Relaxed point defects in BaPtTeO6 (P312)

Each is one defect in a periodic cell, named by the atoms that it adds and removes. Nearby atoms may have rearranged, and its site needn't be the most stable one. Unless it was free, the lattice is the bulk crystal's, which may come from another functional.

O in place of one Te atom (Ba8O49Pt8Te7, charge -7, atomic moments summing to 0.9 μB), loosely relaxed in r2SCAN:
72
Lattice="-5.2555 -9.1028 0 -10.511 0 0 0 0 -11.6626" pbc="T T T"
Ba -10.83 -8.773 -11.6
Ba -13.267 -4.918 -11.554
Ba -15.333 -9.016 -11.477
O -4.511 -6.905 -10.396
O -11.704 -6.385 -10.432
O -7.481 -0.354 -10.175
O -9.364 -7.597 -9.888
O -7.088 -6.205 -9.883
O -9.81 -4.508 -9.915
O -6.846 -2.936 -9.85
O -7.076 -9.097 -9.82
O -4.587 -4.286 -9.845
O -12.193 -2.991 -9.82
O -9.71 -1.838 -9.796
O -4.346 -1.574 -9.785
Pt -10.488 -6.242 -8.935
Pt -5.277 -5.91 -8.889
Te -7.81 -7.603 -8.794
Pt -7.998 -1.562 -8.772
Te -10.558 -3.199 -8.749
Te -5.307 -2.905 -8.722
Pt -2.602 -1.539 -8.736
O -11.265 -7.614 -7.887
O -6.206 -7.361 -7.803
O -3.652 -6.022 -7.794
O -11.29 -4.725 -7.822
O -6.264 -1.599 -7.684
O -8.392 -9.059 -7.614
O -8.8 -6.408 -7.624
O -5.907 -4.34 -7.582
O -9.006 -3.086 -7.611
O -3.698 -2.797 -7.618
O -11.484 -1.917 -7.602
O -8.774 -0.329 -7.569
O -4.069 -6.546 -6.493
Ba -5.244 -8.961 -5.976
Ba -10.544 -8.77 -5.911
Ba -13.094 -4.607 -5.884
Ba -7.815 -4.718 -5.834
O -12.305 -6.812 -4.686
O -12.032 -2.767 -4.109
O -7.299 -9.026 -3.992
O -14.789 -7.644 -3.952
O -4.596 -4.57 -4.037
O -9.686 -4.224 -3.97
O -4.372 -1.801 -4.045
O -7.057 -0.167 -4.004
O -9.354 -7.245 -3.895
O -6.892 -3.037 -3.885
O -9.512 -1.539 -3.911
O -6.954 -6.273 -3.804
Te -12.987 -7.626 -3.173
Pt -2.666 -1.525 -2.971
Pt -5.172 -6.19 -2.921
Pt -10.438 -5.781 -2.945
Te -5.215 -3.131 -2.901
Te -10.513 -2.857 -2.895
Pt -7.809 -1.55 -2.831
Te -7.868 -7.627 -2.71
O -11.467 -7.297 -2.056
O -13.861 -6.24 -2.109
O -6.053 -7.662 -1.883
O -11.263 -4.287 -1.872
O -3.577 -2.994 -1.898
O -0.975 -1.541 -1.871
O -13.564 -8.987 -1.84
O -5.809 -4.611 -1.788
O -6.114 -1.84 -1.756
O -3.421 -0.087 -1.844
O -8.984 -2.739 -1.676
O -8.457 -6.685 -1.239
Ba -7.893 -4.519 -0.029

O in place of one Pt atom (Ba8O49Pt7Te8, charge -2), loosely relaxed in r2SCAN:
72
Lattice="-5.2555 -9.1028 0 -10.511 0 0 0 0 -11.6626" pbc="T T T"
Ba -13.052 -4.663 -11.571
Ba -7.875 -4.539 -11.642
Ba -5.39 -0.075 -11.625
Ba -5.219 -8.83 -11.518
O -7.092 -6.598 -10.368
O -4.565 -4.276 -10.123
O -10.04 -4.492 -9.967
O -6.809 -2.879 -9.926
O -9.637 -7.523 -9.838
O -1.692 -2.833 -9.77
O -9.583 -1.73 -9.838
O -7.128 -9.09 -9.727
O -4.323 -1.506 -9.691
O -14.659 -7.617 -9.61
O -12.375 -6.277 -9.593
O -7.113 -0.02 -9.633
Te -7.895 -7.466 -8.97
Te -5.169 -3.079 -8.895
Pt -10.584 -6.08 -8.778
Te -10.546 -3.04 -8.776
Pt -7.856 -1.638 -8.731
Pt -2.613 -1.442 -8.639
Te -13.205 -7.686 -8.491
O -5.524 -5.926 -8.265
O -8.765 -6.078 -7.944
O -5.852 -4.564 -7.65
O -11.205 -4.502 -7.677
O -8.916 -3.055 -7.749
O -3.656 -2.901 -7.667
O -8.373 -8.84 -7.598
O -11.38 -7.492 -7.632
O -6.377 -6.887 -7.639
O -6.2 -1.97 -7.639
O -11.39 -1.72 -7.615
O -8.438 -0.231 -7.487
O -13.906 -6.833 -6.991
Ba -5.256 -8.819 -5.985
Ba -7.918 -4.59 -5.884
Ba -2.69 -4.645 -5.924
Ba -5.257 -0.128 -5.931
O -9.519 -7.432 -4.05
O -6.942 -6.33 -4.07
O -6.853 -2.879 -4.056
O -9.587 -1.674 -4.052
O -7.245 -9.08 -4.04
O -12.417 -9.022 -3.987
O -14.744 -7.485 -3.955
O -12.245 -6.232 -3.965
O -9.859 -4.477 -4.043
O -4.591 -4.534 -4.02
O -12.139 -2.897 -4.012
O -4.327 -1.759 -4.017
Te -7.917 -7.612 -2.957
Te -10.518 -2.991 -2.953
Pt -7.88 -1.512 -2.956
Te -13.129 -7.583 -2.898
Pt -5.278 -6.102 -2.933
Pt -10.517 -6.041 -2.939
Te -5.26 -3.07 -2.937
Pt -2.645 -1.535 -2.923
O -8.611 -9.054 -1.86
O -6.312 -7.467 -1.879
O -8.798 -6.244 -1.902
O -11.156 -4.466 -1.85
O -5.986 -4.525 -1.89
O -8.897 -2.884 -1.893
O -6.198 -1.759 -1.859
O -11.437 -1.681 -1.852
O -13.762 -9.065 -1.805
O -11.532 -7.383 -1.8
O -14.114 -6.304 -1.798
O -3.664 -2.922 -1.833

O in place of one Pt atom (Ba8O49Pt7Te8, charge -4), loosely relaxed in r2SCAN:
72
Lattice="-5.2555 -9.1028 0 -10.511 0 0 0 0 -11.6626" pbc="T T T"
Ba -10.441 -8.984 -11.494
Ba -5.249 -8.906 -11.485
Ba -7.678 -4.569 -11.489
Ba -2.859 -4.725 -11.449
O -6.885 -6.913 -11.089
O -14.348 -7.195 -10.232
O -4.928 -4.188 -10.207
O -11.997 -6.241 -9.868
O -12.441 -9.056 -9.821
O -12.091 -2.916 -9.781
O -6.984 -2.8 -9.75
O -9.639 -1.677 -9.75
O -4.292 -1.598 -9.761
O -9.359 -7.468 -9.676
O -6.792 -6.405 -9.706
O -9.707 -4.471 -9.722
O -7.004 -9.061 -9.523
Te -13.163 -7.457 -8.829
Te -5.305 -3.066 -8.784
Pt -10.422 -6.087 -8.691
Te -10.49 -3.042 -8.677
Pt -2.614 -1.543 -8.674
Pt -7.907 -1.429 -8.701
Te -7.763 -7.603 -8.48
O -3.631 -2.956 -7.765
O -13.884 -8.933 -7.746
O -11.46 -7.495 -7.741
O -6.175 -1.581 -7.709
O -13.905 -6.318 -7.597
O -11.161 -4.525 -7.621
O -8.92 -2.802 -7.553
O -3.33 -0.043 -7.559
O -8.842 -6.286 -7.511
O -5.812 -4.275 -7.492
O -11.466 -1.811 -7.534
O -6.54 -7.356 -7.127
Ba -2.764 -4.588 -5.963
Ba -15.693 -9.077 -5.904
Ba -10.556 -9.061 -5.9
Ba -7.687 -4.612 -5.93
O -12.46 -9.072 -3.988
O -7.215 -9.071 -4.017
O -14.71 -7.436 -4.023
O -9.474 -7.445 -3.99
O -12.177 -6.286 -4.011
O -6.953 -6.267 -3.983
O -9.785 -4.502 -3.964
O -4.587 -4.485 -3.999
O -12.088 -2.912 -3.988
O -6.849 -2.887 -3.956
O -9.559 -1.726 -3.957
O -4.311 -1.725 -3.991
Te -13.116 -7.591 -2.916
Te -7.866 -7.606 -2.911
Pt -10.486 -6.07 -2.901
Pt -5.241 -6.079 -2.94
Te -10.493 -3.052 -2.873
Te -5.233 -3.029 -2.885
Pt -7.872 -1.525 -2.87
Pt -2.6 -1.536 -2.909
O -6.209 -7.517 -1.926
O -14.047 -6.257 -1.873
O -8.544 -9.07 -1.826
O -13.81 -9.036 -1.82
O -11.516 -7.453 -1.83
O -8.792 -6.287 -1.813
O -11.19 -4.518 -1.804
O -5.905 -4.52 -1.838
O -8.881 -2.899 -1.785
O -3.616 -2.913 -1.819
O -11.42 -1.707 -1.817
O -6.154 -1.712 -1.786

O in place of one Pt atom (Ba8O49Pt7Te8, charge -6), loosely relaxed in r2SCAN:
72
Lattice="-5.2555 -9.1028 0 -10.511 0 0 0 0 -11.6626" pbc="T T T"
Ba -5.261 -8.732 -11.554
Ba -7.981 -4.48 -11.59
Ba -5.044 -0.184 -11.642
Ba -2.831 -4.711 -11.452
O -13.935 -7.25 -10.538
O -7.182 -6.617 -10.487
O -2.183 -0.113 -10.105
O -9.666 -7.445 -9.824
O -9.572 -1.777 -9.847
O -7.094 -0.049 -9.783
O -9.817 -4.488 -9.708
O -12.141 -2.995 -9.72
O -4.393 -1.762 -9.665
O -4.553 -4.487 -9.624
O -6.857 -3.097 -9.61
O -12.146 -6.044 -9.489
O -5.075 -7.662 -9.135
Te -7.857 -7.594 -9.075
Te -13.244 -7.548 -8.778
Te -10.51 -3.024 -8.673
Pt -7.832 -1.562 -8.729
Pt -2.651 -1.522 -8.745
Pt -10.452 -6.076 -8.586
Te -5.222 -3.197 -8.519
O -6.187 -7.714 -8.071
O -8.534 -8.973 -7.821
O -8.523 -6.264 -7.83
O -11.421 -7.555 -7.659
O -11.417 -1.647 -7.67
O -8.525 -0.041 -7.725
O -8.931 -2.841 -7.583
O -6.199 -1.697 -7.599
O -11.078 -4.466 -7.46
O -3.583 -2.722 -7.466
O -13.938 -6.612 -7.327
O -5.65 -4.286 -7.062
Ba -5.187 -8.916 -5.94
Ba -2.925 -4.664 -5.872
Ba -7.905 -4.481 -5.884
Ba -5.012 -0.093 -5.86
O -7.529 -8.507 -4.712
O -9.608 -1.794 -4.156
O -12.515 -8.944 -4.077
O -4.237 -7.267 -4.072
O -9.702 -7.31 -4.034
O -7.019 -6.004 -3.986
O -12.288 -6.131 -3.882
O -9.797 -4.539 -3.904
O -12.1 -3.057 -3.933
O -6.833 -2.837 -3.943
O -4.348 -1.756 -3.805
O -4.494 -4.38 -3.698
Te -7.954 -7.556 -3.164
Pt -7.947 -1.447 -3.013
Te -13.197 -7.526 -2.918
Pt -5.337 -6.004 -2.914
Te -10.495 -3.033 -2.9
Pt -2.517 -1.57 -2.918
Pt -10.572 -6.028 -2.819
Te -5.31 -2.955 -2.658
O -6.307 -7.558 -2.129
O -13.978 -9.006 -1.967
O -8.525 -8.995 -2.037
O -8.823 -6.303 -1.875
O -8.844 -2.843 -1.9
O -11.29 -1.629 -1.883
O -11.62 -7.44 -1.776
O -3.675 -6.299 -1.788
O -6.175 -4.55 -1.826
O -6.4 -1.555 -1.805
O -11.102 -4.428 -1.654
O -4.274 -2.819 -1.123

O in place of one Pt atom (Ba8O49Pt7Te8, charge -1, atomic moments summing to 0.9 μB), loosely relaxed in r2SCAN:
72
Lattice="-5.2555 -9.1028 0 -10.511 0 0 0 0 -11.6626" pbc="T T T"
Ba -7.862 -4.557 -11.654
Ba -5.269 -8.898 -11.587
Ba -13.092 -4.653 -11.603
O -7.052 -6.561 -10.284
O -4.586 -4.302 -10.096
O -10.002 -4.515 -9.921
O -6.844 -2.909 -9.875
O -9.62 -7.501 -9.842
O -1.687 -2.848 -9.771
O -9.573 -1.743 -9.832
O -7.13 -9.089 -9.723
O -14.635 -7.618 -9.718
O -12.33 -6.3 -9.662
O -4.351 -1.509 -9.684
O -7.105 -0.056 -9.66
Te -7.888 -7.471 -8.941
Te -5.176 -3.086 -8.886
Pt -10.574 -6.093 -8.769
Te -10.549 -3.047 -8.765
Pt -7.861 -1.629 -8.722
Te -13.196 -7.683 -8.589
Pt -2.625 -1.449 -8.647
O -5.475 -5.951 -8.124
O -8.78 -6.108 -7.89
O -11.405 -7.523 -7.68
O -11.2 -4.517 -7.668
O -8.922 -3.014 -7.722
O -3.671 -2.898 -7.66
O -8.386 -8.857 -7.597
O -6.379 -6.899 -7.562
O -5.843 -4.599 -7.606
O -6.229 -1.987 -7.618
O -11.408 -1.732 -7.615
O -8.472 -0.167 -7.545
O -13.854 -6.726 -7.124
Ba -5.271 -8.899 -5.929
Ba -7.936 -4.578 -5.851
Ba -2.658 -4.556 -5.869
Ba -5.24 -0.132 -5.89
O -9.523 -7.428 -4.054
O -6.948 -6.32 -4.076
O -6.851 -2.872 -4.057
O -7.251 -9.075 -4.042
O -12.432 -9.023 -4.007
O -14.743 -7.464 -3.99
O -12.239 -6.236 -3.987
O -9.866 -4.473 -4.035
O -4.591 -4.523 -4.026
O -12.132 -2.884 -4.003
O -4.32 -1.759 -4.019
O -9.59 -1.679 -4.047
Te -7.918 -7.599 -2.966
Pt -7.883 -1.509 -2.957
Te -13.135 -7.578 -2.916
Pt -5.279 -6.093 -2.948
Pt -10.523 -6.041 -2.941
Te -5.264 -3.065 -2.937
Te -10.513 -2.994 -2.938
Pt -2.644 -1.529 -2.918
O -8.597 -9.044 -1.859
O -6.312 -7.457 -1.89
O -8.807 -6.249 -1.896
O -5.979 -4.524 -1.89
O -8.895 -2.875 -1.879
O -6.2 -1.749 -1.862
O -13.78 -9.056 -1.827
O -11.54 -7.389 -1.815
O -14.114 -6.295 -1.824
O -11.162 -4.469 -1.843
O -3.669 -2.908 -1.828
O -11.44 -1.682 -1.843
Ba -5.326 -0.055 -0.017

O in place of one Pt atom (Ba8O49Pt7Te8, charge -3, atomic moments summing to 0.8 μB), loosely relaxed in r2SCAN:
72
Lattice="-5.2555 -9.1028 0 -10.511 0 0 0 0 -11.6626" pbc="T T T"
Ba -7.815 -4.347 -11.616
Ba -5.267 -9.059 -11.525
Ba -10.477 -9.045 -11.512
Ba -2.749 -4.657 -11.499
O -6.668 -6.657 -10.912
O -14.448 -7.418 -10.15
O -4.771 -4.27 -10.147
O -12.092 -6.303 -9.864
O -9.784 -4.5 -9.807
O -6.877 -2.872 -9.767
O -12.048 -2.818 -9.848
O -9.538 -1.745 -9.806
O -4.263 -1.616 -9.756
O -7.119 -0.011 -9.764
O -9.364 -7.478 -9.682
O -6.99 -6.186 -9.709
O -7.041 -8.948 -9.56
Te -13.204 -7.552 -8.79
Te -5.206 -3.129 -8.771
Pt -10.484 -6.094 -8.728
Te -10.468 -3.051 -8.717
Pt -7.835 -1.522 -8.7
Pt -2.571 -1.514 -8.699
Te -7.858 -7.628 -8.42
O -3.515 -2.953 -7.775
O -13.806 -9.071 -7.68
O -11.475 -7.482 -7.716
O -11.235 -4.517 -7.701
O -6.121 -1.676 -7.685
O -8.889 -2.92 -7.608
O -11.385 -1.758 -7.603
O -13.987 -6.474 -7.529
O -8.886 -6.235 -7.548
O -5.671 -4.328 -7.451
O -3.345 -0.062 -7.518
O -6.558 -7.299 -7.184
Ba -2.814 -4.671 -5.977
Ba -10.631 -9.085 -5.875
Ba -15.687 -8.995 -5.91
Ba -7.623 -4.61 -5.934
O -7.191 -9.063 -3.989
O -12.476 -9.034 -3.97
O -9.469 -7.46 -3.968
O -14.713 -7.403 -3.991
O -12.169 -6.274 -3.993
O -6.944 -6.275 -3.97
O -9.784 -4.506 -3.987
O -4.612 -4.47 -3.991
O -12.132 -2.912 -4.012
O -6.867 -2.851 -3.975
O -9.579 -1.706 -4.003
O -4.34 -1.695 -3.977
Te -13.12 -7.557 -2.886
Te -7.86 -7.603 -2.892
Pt -10.477 -6.067 -2.894
Pt -5.248 -6.056 -2.908
Te -10.52 -3.044 -2.939
Te -5.26 -3.008 -2.888
Pt -7.902 -1.494 -2.89
Pt -2.62 -1.528 -2.91
O -6.225 -7.475 -1.859
O -8.526 -9.066 -1.797
O -13.822 -9.016 -1.807
O -11.518 -7.428 -1.801
O -8.778 -6.277 -1.796
O -14.048 -6.223 -1.845
O -11.172 -4.496 -1.822
O -5.938 -4.49 -1.832
O -8.926 -2.861 -1.828
O -3.65 -2.889 -1.814
O -11.43 -1.717 -1.849
O -6.204 -1.71 -1.776

Ba in place of one O atom (Ba9O47Pt8Te8, charge +2), loosely relaxed in r2SCAN:
72
Lattice="-5.2555 -9.1028 0 -10.511 0 0 0 0 -11.6626" pbc="T T T"
O -12.457 -9.047 -10.157
O -6.696 -2.876 -10.003
O -14.728 -7.39 -9.892
O -9.388 -7.412 -9.894
O -12.109 -6.271 -9.947
O -4.186 -1.67 -9.884
O -6.894 -6.185 -9.801
O -9.773 -4.487 -9.822
O -4.454 -4.478 -9.833
O -12.105 -2.905 -9.764
O -9.656 -1.682 -9.827
O -7.002 -8.97 -9.685
Te -12.955 -7.628 -8.94
Pt -7.841 -1.428 -8.891
Pt -10.452 -6.077 -8.803
Te -5.199 -2.968 -8.835
Te -7.869 -7.473 -8.725
Pt -5.173 -5.986 -8.733
Te -10.495 -3.109 -8.713
Pt -2.58 -1.492 -8.697
Ba -15.5 -9.048 -7.964
O -11.383 -7.541 -7.803
O -6.141 -1.604 -7.826
O -13.974 -6.375 -7.694
O -8.844 -6.206 -7.668
O -11.128 -4.587 -7.651
O -5.848 -4.407 -7.695
O -3.654 -2.805 -7.666
O -8.886 -2.717 -7.664
O -8.462 -8.976 -7.636
O -6.385 -7.101 -7.479
O -11.526 -1.957 -7.457
Ba -2.662 -4.553 -5.848
Ba -7.863 -4.508 -5.847
Ba -5.149 -0.064 -5.811
Ba -0.257 -0.084 -4.935
O -7.696 -9.048 -4.153
O -14.655 -7.357 -4.097
O -7 -6.33 -4.054
O -12.099 -2.853 -4.059
O -9.451 -1.899 -4.074
O -12.43 -9.07 -4.018
O -9.629 -7.386 -3.967
O -12.217 -6.235 -3.975
O -9.858 -4.534 -3.983
O -4.576 -4.545 -3.964
O -4.386 -1.811 -3.975
O -6.856 -2.97 -3.946
Pt -5.28 -6.125 -2.958
Te -13.111 -7.597 -2.931
Te -8.013 -7.561 -2.931
Pt -10.567 -6.037 -2.868
Te -10.512 -3.062 -2.924
Te -5.267 -3.115 -2.861
Pt -7.845 -1.561 -2.918
Pt -2.7 -1.544 -2.946
O -6.301 -7.6 -2.013
O -11.416 -1.618 -1.984
O -13.853 -9.077 -1.929
O -8.573 -9.065 -1.84
O -11.572 -7.416 -1.787
O -14.128 -6.346 -1.839
O -8.851 -6.268 -1.791
O -5.926 -4.603 -1.801
O -11.211 -4.443 -1.795
O -8.934 -2.86 -1.811
O -3.638 -2.918 -1.801
O -6.193 -1.792 -1.778
Ba -15.744 -9.094 -0.144
Ba -5.168 -0.037 -0.069
Ba -13.149 -4.585 -0.043
Ba -7.878 -4.514 -0.021

Ba in place of one O atom (Ba9O47Pt8Te8, charge +4), loosely relaxed in r2SCAN:
72
Lattice="-5.2555 -9.1028 0 -10.511 0 0 0 0 -11.6626" pbc="T T T"
O -11.807 -6.195 -10.228
O -14.643 -7.206 -10.088
O -6.445 -2.513 -10.134
O -9.266 -7.512 -9.852
O -4.449 -4.401 -9.897
O -12.85 -9.081 -9.833
O -6.902 -6.147 -9.763
O -12.088 -2.966 -9.754
O -9.545 -1.98 -9.837
O -4.078 -1.54 -9.76
O -9.56 -4.584 -9.673
O -6.831 -9.002 -9.62
Te -12.9 -7.285 -9.202
Pt -10.319 -6.166 -8.801
Pt -5.151 -5.927 -8.831
Te -5.042 -2.92 -8.795
Pt -7.799 -1.929 -8.816
Te -7.745 -7.536 -8.687
Te -10.525 -3.24 -8.702
Pt -2.443 -1.488 -8.652
Ba -15.124 -9.054 -8.167
O -11.489 -7.626 -7.971
O -13.855 -6.26 -7.883
O -5.847 -4.396 -7.79
O -11.146 -4.717 -7.672
O -6.154 -1.814 -7.684
O -8.297 -9.021 -7.552
O -6.18 -7.18 -7.554
O -8.806 -6.37 -7.563
O -3.511 -2.827 -7.641
O -8.894 -2.833 -7.548
O -11.325 -1.909 -7.498
Ba -10.438 -9.073 -5.788
Ba -7.786 -4.633 -5.755
Ba -2.66 -4.555 -5.753
Ba -5.73 -9.081 -5.222
O -1.692 -2.774 -4.056
O -12.472 -9.066 -3.998
O -7.662 -9.05 -3.974
O -14.739 -7.449 -4.043
O -7.035 -6.412 -4.001
O -12.233 -6.264 -4.014
O -4.724 -4.567 -4.047
O -9.919 -4.45 -4.023
O -6.989 -2.916 -3.981
O -4.471 -1.781 -3.993
O -9.623 -1.676 -3.999
O -9.626 -7.387 -3.915
Te -13.147 -7.58 -2.926
Pt -5.331 -6.144 -2.942
Pt -10.591 -5.999 -2.893
Te -5.384 -3.113 -2.931
Te -10.599 -2.99 -2.946
Pt -7.938 -1.511 -2.908
Pt -2.817 -1.541 -2.882
Te -8.06 -7.565 -2.799
O -6.36 -7.527 -1.857
O -3.634 -6.29 -1.869
O -6.013 -4.6 -1.859
O -11.264 -4.422 -1.857
O -1.079 -1.701 -1.866
O -13.798 -9.033 -1.825
O -11.583 -7.368 -1.801
O -8.907 -6.19 -1.766
O -3.791 -2.944 -1.841
O -9.037 -2.796 -1.805
O -6.297 -1.816 -1.798
O -8.682 -9.069 -1.723
Ba -2.675 -4.475 -0.172
Ba -10.518 -0.1 -0.189
Ba -7.863 -4.429 -0.061
Ba -5.387 -0.083 -0.013

Ba in place of one O atom (Ba9O47Pt8Te8, charge -2), loosely relaxed in r2SCAN:
72
Lattice="-5.2555 -9.1028 0 -10.511 0 0 0 0 -11.6626" pbc="T T T"
Ba -13.178 -4.743 -11.512
Ba -7.855 -4.25 -11.529
Ba -5.355 -0.265 -11.442
O -6.164 -2.71 -10.366
O -7.028 -8.504 -10.239
O -12.891 -9.057 -10.103
O -9.781 -2.154 -10.088
O -4.209 -7.076 -9.933
O -9.886 -4.819 -9.908
O -9.469 -7.593 -9.818
O -12.146 -6.447 -9.753
O -7.006 -5.907 -9.737
O -4.002 -1.545 -9.561
O -4.25 -4.27 -9.533
O -12.185 -3.305 -9.516
Pt -8.07 -1.679 -9.062
Te -7.789 -7.475 -8.875
Pt -10.475 -6.307 -8.687
Pt -5.218 -5.785 -8.724
Te -10.467 -3.432 -8.726
Te -5.224 -2.779 -8.71
Ba -10.45 -0.109 -8.681
Te -13.173 -7.618 -8.619
Pt -2.354 -1.717 -8.479
O -6.431 -1.456 -7.967
O -8.758 -3.21 -7.923
O -6.134 -4.276 -7.808
O -8.029 -8.989 -7.627
O -11.455 -7.6 -7.578
O -6.25 -7.134 -7.628
O -8.807 -6.414 -7.62
O -3.534 -6.004 -7.649
O -11.031 -4.802 -7.496
O -11.19 -2.158 -7.375
O -4.312 -2.587 -7.049
Ba -2.659 -4.257 -5.992
Ba -4.989 -0.202 -6.032
Ba -7.869 -4.632 -5.915
Ba -5.571 -9.006 -5.523
O -12.381 -9.044 -4.116
O -14.701 -7.448 -4.066
O -9.537 -7.392 -3.978
O -6.969 -6.365 -4.02
O -12.197 -6.175 -4.04
O -4.558 -4.559 -3.99
O -9.846 -4.418 -3.992
O -6.846 -2.964 -4.026
O -1.635 -2.805 -3.961
O -9.597 -1.669 -4.047
O -7.388 -9.061 -3.924
O -4.34 -1.765 -3.928
Te -13.054 -7.569 -3.024
Pt -7.844 -1.517 -3.02
Pt -5.261 -6.132 -2.943
Pt -10.524 -5.989 -2.914
Te -5.264 -3.115 -2.9
Te -10.528 -2.97 -2.907
Te -7.986 -7.557 -2.833
Pt -2.697 -1.52 -2.812
O -13.735 -9.046 -1.981
O -6.31 -7.485 -1.86
O -11.509 -7.413 -1.869
O -14.068 -6.349 -1.872
O -8.906 -2.793 -1.866
O -6.219 -1.779 -1.866
O -8.66 -9.025 -1.754
O -8.826 -6.164 -1.808
O -5.953 -4.593 -1.837
O -11.205 -4.422 -1.819
O -3.682 -2.947 -1.762
O -11.441 -1.642 -1.811
Ba -15.514 -8.972 -0.204

Ba in place of one O atom (Ba9O47Pt8Te8, charge +1, atomic moments summing to 0.9 μB), loosely relaxed in r2SCAN:
72
Lattice="-5.2555 -9.1028 0 -10.511 0 0 0 0 -11.6626" pbc="T T T"
Ba -13.093 -4.71 -11.661
Ba -5.34 -0.053 -11.652
Ba -7.874 -4.479 -11.643
O -6.466 -2.778 -10.245
O -9.907 -4.506 -9.953
O -7.326 -0.015 -10.026
O -9.34 -7.438 -9.909
O -14.682 -7.301 -9.881
O -12.075 -6.401 -9.897
O -6.848 -6.195 -9.874
O -9.731 -1.785 -9.87
O -4.35 -4.405 -9.811
O -4.147 -1.537 -9.823
O -6.991 -8.967 -9.718
O -1.694 -2.92 -9.733
Te -5.176 -2.902 -8.876
Pt -7.926 -1.626 -8.924
Te -7.807 -7.441 -8.761
Pt -10.408 -6.109 -8.829
Pt -5.136 -5.904 -8.762
Te -10.57 -3.18 -8.75
Te -12.937 -7.64 -8.731
Pt -2.557 -1.447 -8.659
Ba -15.471 -9.054 -8.109
O -5.894 -4.33 -7.777
O -6.223 -1.653 -7.845
O -11.226 -7.523 -7.733
O -13.973 -6.109 -7.695
O -8.758 -6.139 -7.737
O -11.17 -4.655 -7.691
O -8.932 -2.939 -7.736
O -8.36 -8.909 -7.59
O -3.687 -2.701 -7.614
O -6.312 -7.074 -7.527
O -11.486 -1.981 -7.444
Ba -7.812 -4.541 -5.86
Ba -2.638 -4.465 -5.852
Ba -5.132 -0.131 -5.849
Ba -0.362 -0.104 -5.1
O -7.686 -9.063 -4.061
O -14.712 -7.463 -4.061
O -12.4 -9.069 -4.019
O -9.654 -7.396 -3.953
O -7.038 -6.375 -4.029
O -12.255 -6.223 -3.99
O -4.602 -4.602 -3.982
O -9.866 -4.479 -3.987
O -6.845 -2.973 -3.962
O -12.089 -2.79 -4.031
O -4.36 -1.852 -3.964
O -9.477 -1.795 -4.03
Pt -5.315 -6.172 -2.951
Te -13.12 -7.605 -2.949
Te -8.063 -7.575 -2.873
Pt -10.588 -6.005 -2.888
Te -5.259 -3.159 -2.864
Te -10.506 -3.01 -2.9
Pt -7.82 -1.558 -2.921
Pt -2.714 -1.552 -2.874
O -13.782 -9.087 -1.894
O -6.359 -7.588 -1.943
O -11.426 -1.613 -1.903
O -8.656 -9.072 -1.782
O -11.583 -7.38 -1.801
O -14.153 -6.376 -1.844
O -8.889 -6.228 -1.789
O -5.958 -4.637 -1.819
O -11.22 -4.413 -1.809
O -3.636 -2.996 -1.791
O -8.912 -2.849 -1.809
O -6.171 -1.822 -1.794
Ba -15.658 -9.011 -0.117

Ba in place of one O atom (Ba9O47Pt8Te8, charge +3, atomic moments summing to 0.9 μB), loosely relaxed in r2SCAN:
72
Lattice="-5.2555 -9.1028 0 -10.511 0 0 0 0 -11.6626" pbc="T T T"
O -11.767 -5.995 -10.176
O -12.813 -8.882 -10.057
O -4.198 -7.185 -10.126
O -6.405 -2.591 -10.104
O -4.425 -4.473 -9.888
O -9.297 -7.52 -9.813
O -9.454 -2.088 -9.822
O -4.043 -1.627 -9.806
O -6.95 -6.151 -9.725
O -12.024 -2.987 -9.741
O -6.819 -9.019 -9.633
O -9.452 -4.601 -9.501
Te -12.904 -7.197 -9.328
Pt -5.168 -5.97 -8.828
Te -4.98 -2.986 -8.786
Te -7.748 -7.578 -8.678
Pt -10.316 -6.168 -8.725
Pt -7.721 -2.169 -8.744
Pt -2.418 -1.511 -8.677
Te -10.493 -3.235 -8.628
Ba -14.95 -9.101 -8.236
O -11.578 -7.611 -8.006
O -13.875 -6.263 -7.938
O -5.772 -4.441 -7.726
O -3.433 -2.879 -7.664
O -8.321 -9.076 -7.577
O -6.152 -7.272 -7.577
O -11.13 -4.706 -7.591
O -6.074 -1.903 -7.645
O -8.812 -6.474 -7.482
O -11.325 -1.836 -7.516
O -8.978 -2.728 -7.4
Ba -10.477 -9.034 -5.82
Ba -7.801 -4.624 -5.77
Ba -2.727 -4.601 -5.754
Ba -5.721 -9.002 -5.314
O -14.74 -7.395 -4.054
O -4.766 -4.526 -4.055
O -7.591 -9.062 -3.951
O -12.505 -9.032 -4.021
O -7.035 -6.409 -4.006
O -12.215 -6.252 -4.023
O -9.916 -4.44 -4.024
O -7.041 -2.888 -4.004
O -1.743 -2.819 -4.04
O -4.509 -1.745 -4.003
O -9.701 -1.641 -4.004
O -9.603 -7.406 -3.922
Te -10.631 -2.989 -2.957
Te -13.15 -7.549 -2.931
Pt -5.34 -6.112 -2.937
Pt -10.574 -6.004 -2.898
Te -5.439 -3.075 -2.945
Pt -7.993 -1.478 -2.932
Pt -2.843 -1.541 -2.884
Te -8.04 -7.571 -2.799
O -13.842 -8.994 -1.852
O -3.617 -6.234 -1.882
O -6.066 -4.567 -1.87
O -11.258 -4.437 -1.859
O -6.347 -7.511 -1.842
O -11.58 -7.377 -1.808
O -8.891 -6.193 -1.769
O -3.858 -2.915 -1.843
O -9.071 -2.772 -1.813
O -6.345 -1.779 -1.819
O -1.123 -1.733 -1.843
O -8.684 -9.06 -1.726
Ba -2.676 -4.381 -0.189
Ba -10.498 -0.13 -0.187
Ba -7.919 -4.416 -0.044
Ba -5.384 -0.125 0.001
